Relaxed structures: amorphous Fe40Co35Zr16Mo9

A learned potential made each cell by melting and quenching, and DFT then relaxed it at 0 K.

A cell of the glass, with its volume free (Co34Fe39Mo9Zr16), relaxed in r2SCAN:
98
Lattice="10.9948 0 0 0 10.9948 0 0 0 10.9948" pbc="T T T"
Co 6.898 4.485 0.014
Co 5.241 8.572 0.179
Fe 7.129 0.32 0.301
Fe 1.084 8.824 0.254
Co 5.773 2.329 0.361
Fe 0.073 6.322 0.463
Fe 1.074 2.233 0.701
Co 9.561 8.097 0.839
Fe 4.519 6.247 1.119
Fe 7.021 6.988 1.08
Co 0.098 10.834 1.144
Fe 4.746 10.985 1.054
Co 2.334 0.119 1.547
Fe 8.084 2.671 1.478
Mo 8.839 5.424 1.61
Co 3.903 2.288 1.674
Co 2.879 4.309 1.784
Co 1.825 6.411 1.924
Fe 6.565 9.416 1.908
Co 10.247 2.086 2.142
Fe 0.225 4.249 2.111
Zr 3.431 8.584 2.142
Zr 8.834 10.778 2.122
Zr 6.015 4.427 2.486
Mo 6.103 1.345 2.719
Co 1.856 2.419 2.885
Zr 0.362 8.891 2.912
Fe 8.562 8.125 2.953
Fe 10.655 6.375 3.118
Fe 5.788 7.307 3.092
Fe 3.603 0.741 3.449
Co 3.683 5.948 3.392
Co 8.909 3.92 3.545
Fe 0.541 0.528 3.641
Co 5.15 9.948 3.686
Co 1.752 4.659 3.899
Co 4.179 3.389 4.021
Fe 8.058 6.105 4.088
Co 2.558 9.801 4.127
Fe 8.944 1.581 4.165
Co 7.189 10.955 4.277
Co 0.023 2.834 4.372
Co 6.854 2.89 4.634
Fe 1.756 7.232 4.62
Fe 5.508 5.529 4.835
Co 4.096 7.795 4.837
Fe 9.583 10.198 4.751
Co 10.01 7.85 5.067
Zr 7.133 8.593 5.119
Co 5.231 1.364 5.252
Zr 2.442 2.095 5.478
Zr 10.677 5.178 5.496
Co 7.468 4.813 5.869
Fe 10.606 1.179 6.027
Co 9.019 3.137 6.029
Mo 2.926 5.35 6.009
Zr 1.098 9.799 6.051
Zr 4.45 10.031 6.207
Mo 7.883 0.362 6.501
Fe 4.935 3.732 6.456
Co 0.546 3.181 6.997
Fe 0.509 7.277 6.979
Zr 5.382 6.855 7.073
Zr 8.571 6.855 7.182
Co 6.629 2.252 7.259
Co 2.782 7.69 7.285
Co 4.185 1.508 7.444
Mo 9.539 9.288 7.491
Fe 6.863 9.293 7.588
Fe 1.855 0.952 7.816
Fe 2.774 3.366 7.975
Fe 1.51 5.378 8.113
Mo 9.265 2.357 8.222
Fe 10.606 0.355 8.279
Fe 10.233 4.889 8.379
Co 3.183 10.16 8.396
Zr 7.384 4.488 8.454
Fe 4.055 5.166 8.7
Fe 1.139 9.183 8.723
Co 4.909 8.607 8.83
Fe 8.308 0.108 9.038
Fe 5.295 3.088 9.045
Zr 5.653 0.174 9.123
Fe 0.65 2.584 9.261
Mo 10.503 7.452 9.32
Zr 7.626 8.637 9.945
Co 7.568 2.272 9.957
Fe 5.808 6.38 9.97
Zr 2.822 7.183 10.024
Fe 1.178 0.205 10.136
Zr 3.275 1.743 10.196
Fe 8.647 6.123 10.187
Fe 10.03 9.875 10.214
Mo 1.687 4.542 10.547
Co 3.214 9.834 10.637
Fe 9.762 1.309 10.72
Mo 9.806 3.857 10.731
Co 4.315 4.277 10.898

A cell of the glass, with its volume free (Co36Fe41Mo9Zr16), relaxed in r2SCAN:
102
Lattice="11.1392 0 0 0 11.1392 0 0 0 11.1392" pbc="T T T"
Co 11.013 7.409 0.022
Fe 3.451 5.08 0.111
Fe 5.968 8.36 0.068
Co 3.728 9.653 0.211
Zr 10.873 4.093 0.465
Co 7.2 0.836 0.572
Co 6.048 3.113 0.79
Fe 8.269 7.178 0.762
Fe 7.778 9.705 0.838
Fe 4.92 0.828 0.916
Fe 8.257 4.768 0.922
Fe 10.874 10.647 0.965
Fe 1.565 6.167 1.228
Co 1.424 8.907 1.24
Zr 5.773 5.929 1.391
Co 3.552 7.596 1.449
Co 2.142 3.462 1.515
Zr 2.424 0.396 1.63
Co 8.486 2.459 1.672
Fe 9.956 8.675 1.848
Fe 10.26 6.308 2.017
Fe 4.304 2.801 2.342
Zr 5.369 10.038 2.599
Zr 0.01 1.912 2.695
Co 6.404 1.515 2.871
Fe 6.906 3.88 2.868
Fe 9.555 4.105 2.965
Co 0.794 4.682 3.022
Zr 7.356 8.177 3.104
Zr 8.68 10.993 3.07
Zr 3.401 5.307 3.219
Fe 8.192 5.989 3.157
Fe 0.341 10.187 3.198
Mo 1.095 7.479 3.363
Fe 2.782 9.426 3.385
Co 4.461 7.686 3.599
Co 4.231 0.854 3.805
Co 2.474 2.822 4.056
Co 6.117 5.909 4.338
Fe 9.854 8.462 4.339
Mo 8.419 2.187 4.397
Co 10.316 6.001 4.432
Fe 2.018 0.5 4.523
Fe 10.938 3.6 4.914
Co 10.685 0.675 4.954
Zr 5.416 3.247 4.973
Mo 8.171 4.497 5.291
Fe 1.511 5.346 5.254
Co 7.745 9.604 5.286
Co 2.715 7.729 5.364
Fe 1.031 9.627 5.385
Mo 6.202 0.273 5.543
Mo 5.748 8.246 5.536
Co 8.181 7.115 5.641
Fe 4.088 5.975 5.741
Mo 3.951 9.974 5.769
Co 0.296 7.525 5.934
Co 3.78 1.515 6.086
Fe 8.727 0.427 6.245
Fe 1.413 2.138 6.177
Co 3.212 3.955 6.395
Fe 7.643 2.611 6.915
Fe 10.096 2.577 6.85
Co 0.201 0.142 7.052
Zr 10.308 5.548 7.051
Zr 9.74 9.246 7.153
Zr 6.177 5.619 7.272
Fe 1.864 6.438 7.418
Fe 2.431 0.127 7.517
Fe 1.791 8.891 7.543
Fe 1.227 3.969 7.631
Fe 4.06 7.601 7.588
Fe 5.461 2.821 7.772
Co 4.799 0.294 7.921
Co 8.433 7.068 7.999
Co 8.337 4.521 8.074
Fe 7.067 0.661 8.223
Zr 6.507 8.95 8.193
Fe 3.204 2.41 8.371
Fe 9.551 0.926 8.46
Fe 3.529 5.084 8.563
Co 11.07 7.59 8.649
Fe 0.856 1.736 8.75
Co 3.788 9.562 8.881
Co 10.445 3.471 9.075
Co 0.842 5.569 9.486
Zr 0.616 10.189 9.708
Co 5.455 1.679 9.817
Co 4.825 6.82 9.761
Zr 7.848 2.949 9.876
Fe 9.603 5.778 9.888
Mo 7.128 6.193 9.918
Mo 9.003 8.428 9.945
Fe 8.416 10.679 9.893
Fe 3.24 0.481 9.972
Co 1.912 3.66 10.017
Co 5.369 4.257 9.965
Zr 2.433 7.559 10.073
Co 5.764 10.532 10.299
Mo 9.759 1.304 11.004
Fe 3.657 2.597 11.031
Co 1.041 1.705 11.117

A cell of the glass, with its volume free (Co34Fe39Mo9Zr16), relaxed in r2SCAN:
98
Lattice="11.0095 0 0 0 11.0095 0 0 0 11.0095" pbc="T T T"
Zr 1.716 8.823 0.043
Zr 8.531 1.595 0.15
Co 9.513 4.24 0.192
Fe 10.628 6.567 0.209
Co 5.875 6.916 0.285
Fe 4.026 1.79 0.674
Fe 6.167 2.902 0.691
Fe 5.939 0.08 0.771
Fe 4.607 8.875 0.821
Co 10.28 9.059 0.86
Fe 0.892 4.412 1.075
Fe 3.622 6.734 1.266
Fe 10.497 0.372 1.36
Fe 7.096 8.693 1.371
Fe 3.192 4.351 1.553
Co 3.429 10.742 1.572
Fe 1.809 1.901 1.783
Co 5.471 4.92 1.903
Fe 10.426 2.751 1.953
Co 8.038 3.743 2.15
Fe 7.497 6.147 2.066
Co 8.228 10.477 2.17
Fe 9.311 7.638 2.314
Fe 1.241 10.22 2.327
Fe 10.042 5.209 2.439
Fe 6.901 1.404 2.57
Co 5.471 7.368 2.648
Zr 1.026 7.053 2.659
Fe 3.241 8.634 3.024
Zr 4.411 2.514 3.13
Zr 5.559 10.103 3.314
Co 9.127 1.371 3.37
Mo 1.33 3.783 3.543
Fe 10.005 9.785 3.474
Co 0.522 1.083 3.73
Fe 7.626 8.305 3.931
Co 2.907 10.958 3.897
Zr 3.512 5.74 3.951
Co 9.842 3.419 4.195
Co 6.175 5.571 4.24
Fe 8.62 5.703 4.213
Zr 7.122 3.153 4.6
Fe 1.107 9.215 4.588
Fe 10.205 7.558 4.698
Co 2.607 2.037 4.82
Fe 7.724 0.241 4.861
Fe 5.347 7.739 4.899
Co 0.182 5.407 4.991
Fe 5.079 0.804 5.199
Fe 10.115 0.194 5.562
Co 4.698 3.328 5.623
Co 1.437 0.16 5.898
Co 8.9 9.172 5.902
Mo 0.331 2.619 6.049
Zr 3.526 9.303 6.048
Fe 6.497 9.656 6.074
Mo 2.328 4.168 6.177
Co 9.277 4.589 6.215
Mo 1.835 6.825 6.207
Zr 7.577 6.844 6.323
Mo 8.718 2.258 6.673
Zr 4.685 5.844 6.81
Co 6.827 4.35 6.974
Co 10.168 6.929 6.971
Mo 6.224 1.704 7.142
Zr 0.235 9.22 7.309
Zr 3.168 1.306 7.359
Co 0.253 4.871 7.45
Co 5.666 8.125 7.535
Co 5.128 10.513 7.942
Fe 0.253 0.938 7.991
Co 4.34 3.567 7.987
Zr 8.524 10.837 8.016
Co 8.221 8.28 8.334
Co 1.481 2.953 8.426
Fe 2.541 5.205 8.508
Co 2.259 10.142 8.559
Fe 9.877 2.815 8.79
Zr 9.024 5.586 8.847
Fe 0.804 6.878 8.835
Mo 7.171 3.221 8.987
Co 6.521 6.414 9.008
Zr 3.673 7.812 9.028
Fe 6.563 0.608 9.592
Fe 4.699 1.931 9.55
Co 10.089 8.34 9.553
Fe 0.401 4.583 9.773
Mo 6.285 8.988 9.797
Fe 10.659 10.675 9.953
Fe 4.112 10.521 10.085
Zr 4.714 4.837 10.194
Mo 1.957 0.722 10.432
Fe 2.492 3.297 10.475
Co 8.371 9.971 10.62
Co 0.175 2.29 10.699
Co 2.077 5.997 10.766
Fe 8.281 7.265 10.842
Co 7.284 4.865 10.988

A cell of the glass, with its volume free (Co36Fe41Mo9Zr16), relaxed in r2SCAN:
102
Lattice="11.137 0 0 0 11.137 0 0 0 11.137" pbc="T T T"
Co 10.797 7.356 0.301
Co 3.503 5.178 0.41
Mo 8.316 6.408 0.506
Fe 6.12 10.136 0.458
Fe 3.449 10.588 0.79
Zr 4.335 7.771 0.867
Co 10.63 4.856 0.965
Mo 8.968 9.013 0.994
Co 9.012 2.31 1.148
Fe 1.006 9.228 1.217
Fe 5.986 5.371 1.429
Fe 5.106 1.157 1.457
Co 4.363 3.447 1.815
Fe 7.466 0.371 1.852
Co 2.608 1.811 1.905
Co 6.726 2.87 1.934
Mo 9.973 0.044 1.972
Co 1.919 4.083 2.075
Fe 8.567 4.313 2.168
Zr 1.436 6.655 2.165
Fe 7.032 8.343 2.193
Mo 0.047 2.399 2.294
Fe 9.758 6.579 2.614
Fe 1.312 11.086 2.649
Co 5.426 9.96 2.736
Co 2.888 8.99 2.781
Fe 3.765 5.419 2.876
Co 7.48 6.161 3.14
Mo 10.709 8.883 3.165
Fe 3.609 0.182 3.347
Co 10.932 4.597 3.416
Fe 8.717 1.951 3.591
Co 8.283 10.141 3.67
Fe 6.039 4.321 3.822
Zr 5.266 7.295 3.87
Mo 3.714 2.931 4.079
Zr 6.248 1.129 4.269
Fe 10.57 0.211 4.355
Fe 1.832 4.843 4.45
Fe 1.588 1.532 4.458
Co 2.616 7.324 4.621
Fe 8.496 7.659 4.569
Zr 8.865 4.719 4.848
Fe 0.079 6.875 4.801
Co 10.64 2.517 4.9
Co 4.321 9.611 4.88
Zr 1.766 9.862 5.085
Fe 6.697 9.232 5.187
Fe 4.041 5.333 5.374
Co 9.974 9.191 5.537
Mo 4.053 1.121 5.758
Fe 0.034 4.603 6.047
Fe 5.386 3.415 6.059
Co 7.706 2.866 6.244
Zr 8.52 0.217 6.261
Zr 6.658 6.033 6.38
Fe 4.284 7.713 6.397
Co 0.093 0.353 6.599
Zr 2.322 3.226 6.668
Co 0.67 8.459 6.887
Zr 1.93 6.244 7.138
Co 2.31 0.386 7.186
Zr 9.735 6.753 7.213
Co 6.302 1.271 7.306
Mo 10.343 2.575 7.305
Co 7.561 8.476 7.278
Zr 5.104 10.263 7.351
Co 4.547 5.453 7.749
Fe 9.899 9.431 7.892
Fe 8.783 4.334 7.985
Fe 2.804 8.894 8.011
Co 4.015 1.921 8.365
Co 0.482 4.477 8.517
Fe 5.524 7.719 8.495
Zr 6.215 3.523 8.567
Co 0.925 10.274 8.611
Co 8.205 1.836 8.677
Fe 10.195 0.544 8.815
Fe 1.427 1.917 8.856
Co 7.512 6.119 8.948
Fe 0.48 7.727 9.135
Mo 3.136 4.208 9.272
Zr 7.613 10.248 9.263
Fe 3.039 11.041 9.395
Fe 3.292 6.971 9.528
Co 8.997 7.915 9.621
Co 9.94 5.659 9.789
Fe 5.288 0.707 9.911
Co 4.613 9.38 9.903
Zr 10.177 2.99 10.183
Fe 5.47 5.643 10.18
Fe 10.506 9.634 10.313
Co 2.089 8.916 10.395
Fe 1.269 5.719 10.558
Fe 6.683 7.93 10.63
Fe 3.355 1.984 10.777
Fe 9.065 0.406 10.899
Co 7.125 1.676 10.914
Co 5.322 3.268 10.925
Fe 7.712 4.121 10.886
Zr 0.932 0.576 11.108
Co 1.46 3.323 11.054
